Relaxed structures: monolayer Bi2Se3 on NiTe2

The learned potential PET-MAD placed the sheet on the contact. DFT then relaxed the sheet and the contact's outer planes.

The sheet on a slab of the contact (Bi28Ni32Se42Te64), relaxed in r2SCAN+rVV10:
166
Lattice="-12.3884 -7.1525 0 4.1295 -14.3049 0 0 0 32.274" pbc="T T F"
Te -3.183 -18.179 6.958
Te -7.054 -17.285 6.958
Te -0.344 -15.497 6.958
Te -4.215 -14.603 6.958
Te -8.087 -13.709 6.958
Te 2.495 -12.815 6.958
Te -1.376 -11.921 6.958
Te -5.248 -11.027 6.958
Te -9.119 -10.133 6.958
Te 1.462 -9.239 6.958
Te -2.409 -8.345 6.958
Te -6.28 -7.45 6.958
Te -10.152 -6.556 6.958
Te 0.43 -5.662 6.958
Te -3.441 -4.768 6.958
Te -0.602 -2.086 6.958
Ni -7.657 -19.371 8.277
Ni -4.818 -16.689 8.277
Ni -8.689 -15.795 8.277
Ni 1.893 -14.901 8.277
Ni -1.979 -14.007 8.277
Ni -5.85 -13.113 8.277
Ni -9.721 -12.219 8.277
Ni 0.86 -11.325 8.277
Ni -3.011 -10.431 8.277
Ni -6.883 -9.537 8.277
Ni -10.754 -8.643 8.277
Ni -0.172 -7.748 8.277
Ni -4.043 -6.854 8.277
Ni -7.915 -5.96 8.277
Ni -1.204 -4.172 8.277
Ni -5.076 -3.278 8.277
Te -5.42 -18.775 9.567
Te -2.581 -16.093 9.567
Te -6.452 -15.199 9.567
Te 0.258 -13.411 9.567
Te -3.613 -12.517 9.567
Te -7.485 -11.623 9.567
Te 3.097 -10.729 9.567
Te -0.774 -9.835 9.567
Te -4.646 -8.941 9.567
Te -8.517 -8.046 9.567
Te 2.065 -7.152 9.567
Te -1.807 -6.258 9.567
Te -5.678 -5.364 9.567
Te 1.032 -3.576 9.567
Te -2.839 -2.682 9.567
Te 0 0 9.567
Te -3.873 -18.348 12.365
Te -7.736 -17.458 12.41
Te -1.003 -15.649 12.363
Te -4.878 -14.746 12.375
Te -8.744 -13.887 12.403
Te 1.816 -12.978 12.417
Te -2.044 -12.058 12.401
Te -5.93 -11.174 12.394
Te -9.804 -10.317 12.399
Te 0.799 -9.417 12.425
Te -3.086 -8.515 12.397
Te -6.99 -7.623 12.384
Te -10.861 -6.736 12.407
Te -0.221 -5.865 12.392
Te -4.109 -4.955 12.357
Te -1.27 -2.274 12.384
Ni -5.77 -3.469 13.619
Ni -8.37 -19.564 13.712
Ni -5.515 -16.859 13.658
Ni -9.383 -15.987 13.711
Ni 1.208 -15.107 13.674
Ni -2.658 -14.181 13.657
Ni -6.538 -13.287 13.676
Ni -10.411 -12.431 13.689
Ni 0.162 -11.518 13.719
Ni -3.722 -10.612 13.691
Ni -7.607 -9.726 13.682
Ni -11.463 -8.855 13.689
Ni -0.874 -7.96 13.699
Ni -4.77 -7.052 13.652
Ni -8.649 -6.145 13.664
Ni -1.893 -4.397 13.652
Te -3.287 -16.297 14.935
Te -6.444 -5.562 14.934
Te -3.563 -2.939 14.939
Te -6.159 -18.95 14.986
Te -7.162 -15.381 14.996
Te 3.403 -14.546 15.015
Te -0.454 -13.657 14.999
Te -4.332 -12.733 14.995
Te -8.215 -11.838 15.013
Te 2.362 -10.934 15.04
Te -1.535 -10.064 15.025
Te -5.422 -9.15 14.993
Te -9.275 -8.256 15.003
Te 1.323 -7.373 15.019
Te -2.579 -6.497 14.966
Te 0.297 -3.831 14.995
Se -8.045 -16.628 18.305
Se -10.096 -13.007 18.309
Se -6.001 -13.035 18.313
Se -1.883 -13.027 18.299
Se 2.272 -13.037 18.289
Se -8.017 -9.457 18.32
Se -3.893 -9.442 18.307
Se 0.228 -9.439 18.28
Se -10.084 -5.911 18.326
Se -1.815 -5.836 18.334
Se -3.927 -2.28 18.349
Se 0.229 -2.282 18.322
Se -3.934 -16.627 18.353
Se -5.942 -5.882 18.36
Bi -8.049 -19 19.872
Bi -5.999 -15.422 19.894
Bi -1.863 -15.402 19.904
Bi -8.036 -11.837 19.884
Bi -3.919 -11.838 19.872
Bi 0.209 -11.831 19.851
Bi -10.087 -8.265 19.894
Bi -5.953 -8.273 19.899
Bi -1.828 -8.256 19.873
Bi 2.28 -8.26 19.865
Bi -8.04 -4.699 19.918
Bi -3.893 -4.671 19.92
Bi 0.239 -4.663 19.894
Bi -1.842 -1.088 19.889
Se -5.983 -17.811 21.808
Se -8.05 -14.224 21.826
Se -3.933 -14.214 21.817
Se 0.211 -14.207 21.8
Se 2.28 -10.651 21.779
Se -5.975 -10.645 21.841
Se -1.848 -10.639 21.79
Se -12.161 -7.073 21.82
Se -8.025 -7.08 21.839
Se -3.891 -7.065 21.822
Se 0.232 -7.063 21.813
Se -5.975 -3.486 21.823
Se -1.83 -3.476 21.836
Se -10.091 -10.643 21.859
Bi -8.049 -16.607 23.76
Bi -3.917 -16.604 23.765
Bi -10.101 -13.024 23.771
Bi -5.985 -13.028 23.768
Bi -1.853 -13.024 23.756
Bi 2.285 -13.028 23.758
Bi -8.032 -9.457 23.782
Bi -3.907 -9.453 23.764
Bi 0.219 -9.45 23.751
Bi -10.101 -5.884 23.773
Bi -5.965 -5.878 23.773
Bi -1.831 -5.869 23.767
Bi -3.903 -2.292 23.766
Bi 0.233 -2.296 23.777
Se -8.046 -18.994 25.314
Se -5.989 -15.425 25.317
Se -1.855 -15.404 25.31
Se -8.039 -11.843 25.337
Se -3.909 -11.837 25.317
Se 0.214 -11.837 25.303
Se -10.096 -8.252 25.337
Se -5.952 -8.254 25.328
Se -1.829 -8.262 25.312
Se 2.279 -8.278 25.315
Se -8.034 -4.681 25.319
Se -3.897 -4.671 25.318
Se 0.225 -4.681 25.331
Se -1.85 -1.092 25.32
